Relaxed crystal structures

YNb3O6 (C2/m), relaxed in r2SCAN:
{"group": "C2/m", "cell": {"a": 5.029, "b": 8.889, "c": 6.083, "beta": 107.71}, "sites": [["Y", "2c", 0, 0, 0.5], ["Nb", "2b", 0, 0.5, 0], ["Nb", "4g", 0, 0.1457, 0], ["O", "4i", 0.2546, 0, 0.2507], ["O", "8j", 0.2477, 0.334, 0.2165]]}

YNb3O6 (P-62m), relaxed in PBE:
{"group": "P-62m", "cell": {"a": 5.075, "c": 5.811}, "sites": [["Y", "1a", 0, 0, 0], ["Nb", "3g", 0.6625, 0, 0.5], ["O", "6i", 0.325, 0, 0.2742]]}
